Relaxed surfaces of HgZn3Se4 (P-43m)

Miller indices refer to the conventional cell with roughly a = 5.8 Å. A slab's termination, or an adsorbate's site, needn't be the most stable one. Unless it was free, the lattice is the bulk crystal's, which may come from another functional.

A (110) slab (3 Hg, 12 Se and 9 Zn atoms), relaxed in r2SCAN with the first 8 atoms held:
24
Lattice="5.7923 0 0 0 8.1916 0 0 0 24.4871" pbc="T T F"
Se 1.524 4.096 11.166
Zn 2.896 2.048 11.273
Zn 2.896 6.144 11.273
Se 1.524 0 11.381
Zn 0 0 13.321
Se 4.268 1.94 13.321
Hg 0 4.096 13.321
Se 4.268 6.251 13.321
Se 1.634 0 6.868
Se 1.343 4.096 7.107
Zn 2.532 2.085 7.681
Zn 2.532 6.106 7.681
Hg 0.162 0 9.044
Zn 0.028 4.096 9.165
Se 4.329 2.126 9.274
Se 4.329 6.066 9.274
Se 1.551 0 15.251
Zn 2.941 2.037 15.431
Zn 2.941 6.155 15.431
Se 1.556 4.096 15.468
Zn 5.403 4.096 16.854
Hg 5.386 0 16.972
Se 4.162 2.183 17.534
Se 4.162 6.009 17.534

A (100) slab (3 Hg, 12 Se and 9 Zn atoms), relaxed in r2SCAN:
24
Lattice="5.7923 0 0 0 5.7923 0 0 0 31.517" pbc="T T F"
Zn 2.896 0 8.311
Se 4.359 1.712 8.384
Se 1.434 4.08 8.384
Hg 0 0 9.875
Zn 2.896 2.896 10.012
Se 1.509 1.495 11.493
Se 4.284 4.298 11.493
Zn 2.896 0 12.875
Zn 0 2.896 12.854
Se 4.269 1.53 14.235
Se 1.523 4.262 14.235
Hg 0 0 15.758
Zn 2.896 2.896 15.758
Se 1.53 1.523 17.282
Se 4.262 4.269 17.282
Zn 0 2.896 18.642
Zn 2.896 0 18.663
Se 4.298 1.509 20.024
Se 1.495 4.284 20.024
Zn 2.896 2.896 21.505
Hg 0 0 21.641
Se 1.712 1.434 23.132
Se 4.08 4.359 23.132
Zn 0 2.896 23.206

A (310) slab (6 Hg, 24 Se and 18 Zn atoms), relaxed in r2SCAN with the first 24 atoms held:
48
Lattice="5.7923 0 0 0 18.3169 0 0 0 27.8777" pbc="T T F"
Zn 2.896 4.579 11.649
Zn 2.896 13.738 11.649
Se 4.268 18.221 11.601
Se 4.268 9.255 11.697
Se 1.524 15.618 12.469
Hg 0 1.832 12.565
Zn 0 10.99 12.565
Se 1.524 6.363 12.661
Se 4.268 12.726 13.433
Se 4.268 3.76 13.529
Zn 2.896 8.243 13.481
Zn 2.896 17.401 13.481
Se 1.524 10.122 14.3
Zn 0 5.495 14.397
Hg 0 14.654 14.397
Se 1.524 0.868 14.493
Zn 2.896 2.748 15.313
Se 4.268 7.23 15.264
Zn 2.896 11.906 15.313
Se 4.268 16.581 15.361
Se 1.524 4.627 16.132
Zn 0 0 16.228
Hg 0 9.158 16.228
Se 1.524 13.69 16.325
Se 3.962 1.996 7.928
Hg 5.685 0.283 8.101
Se 1.611 17.096 8.935
Zn 5.259 3.425 9.425
Se 4.045 5.419 9.643
Se 4.086 14.856 9.737
Zn 2.787 0.779 9.811
Hg 0.009 13.137 9.958
Se 1.478 2.768 10.572
Zn 5.748 16.426 10.725
Se 1.724 11.664 10.836
Hg 5.382 7.063 11.084
Zn 2.498 6.657 16.742
Se 4.507 1.968 17.072
Se 4.243 11.122 17.199
Zn 2.862 15.619 17.152
Zn 2.897 0.504 17.664
Zn 5.716 12.944 18.066
Se 1.291 17.284 18.103
Se 1.416 8.088 18.288
Zn 2.377 10.216 18.439
Se 4.421 14.84 18.96
Zn 2.823 13.308 19.429
Se 1.207 11.781 19.884

A (331) slab (8 Hg, 32 Se and 24 Zn atoms), relaxed in r2SCAN with the first 27 atoms held:
64
Lattice="8.1916 0 0 4.0958 17.8531 0 0 0 23.8615" pbc="T T F"
Se 2.156 2.275 9.798
Se 6.036 2.275 9.798
Se 4.096 11.325 9.937
Zn 4.096 3.759 10.147
Hg 8.192 3.759 10.147
Zn 6.144 12.685 10.147
Zn 10.239 12.685 10.147
Se 2.156 7.913 11.126
Se 6.036 7.913 11.126
Se 8.192 17.012 11.057
Se 4.096 16.963 11.266
Zn 2.048 0.47 11.476
Zn 6.144 0.47 11.476
Zn 4.096 9.396 11.476
Hg 8.192 9.396 11.476
Se 4.096 4.797 12.385
Se 6.036 13.551 12.455
Se 10.347 13.551 12.455
Se 8.192 4.748 12.595
Zn 2.048 6.108 12.805
Zn 6.144 6.108 12.805
Zn 4.096 15.034 12.805
Hg 8.192 15.034 12.805
Se 4.096 10.435 13.714
Se 1.94 1.335 13.784
Se 6.251 1.335 13.784
Se 8.192 10.385 13.924
Se 8.192 0.091 6.958
Se 6.301 8.691 7.082
Se 10.082 8.691 7.082
Se 8.192 17.623 7.129
Hg 4.096 9.671 7.819
Zn 2.075 0.764 7.901
Zn 6.116 0.764 7.901
Zn 8.192 9.731 8.026
Se 8.192 5.606 8.358
Se 6.264 14.338 8.432
Se 10.119 14.338 8.432
Se 4.096 5.52 8.503
Hg 4.096 15.751 8.468
Zn 2.056 6.827 8.7
Zn 6.136 6.827 8.7
Zn 8.192 15.751 8.718
Se 8.192 11.377 9.795
Zn 8.192 2.84 14.168
Hg 4.096 2.904 14.223
Zn 6.142 11.787 14.155
Zn 10.241 11.787 14.155
Zn 8.192 8.25 14.888
Zn 6.12 17.143 14.907
Zn 10.263 17.143 14.907
Hg 4.096 8.281 14.999
Se 1.936 6.886 15.249
Se 6.255 6.886 15.249
Se 4.096 15.908 15.204
Se 8.192 16.161 15.642
Zn 8.192 13.838 16.148
Zn 2.018 4.699 16.302
Zn 6.174 4.699 16.302
Hg 4.096 13.504 16.398
Se 6.351 12.395 16.542
Se 10.032 12.395 16.542
Se 8.192 3.467 16.565
Se 4.096 3.681 16.838
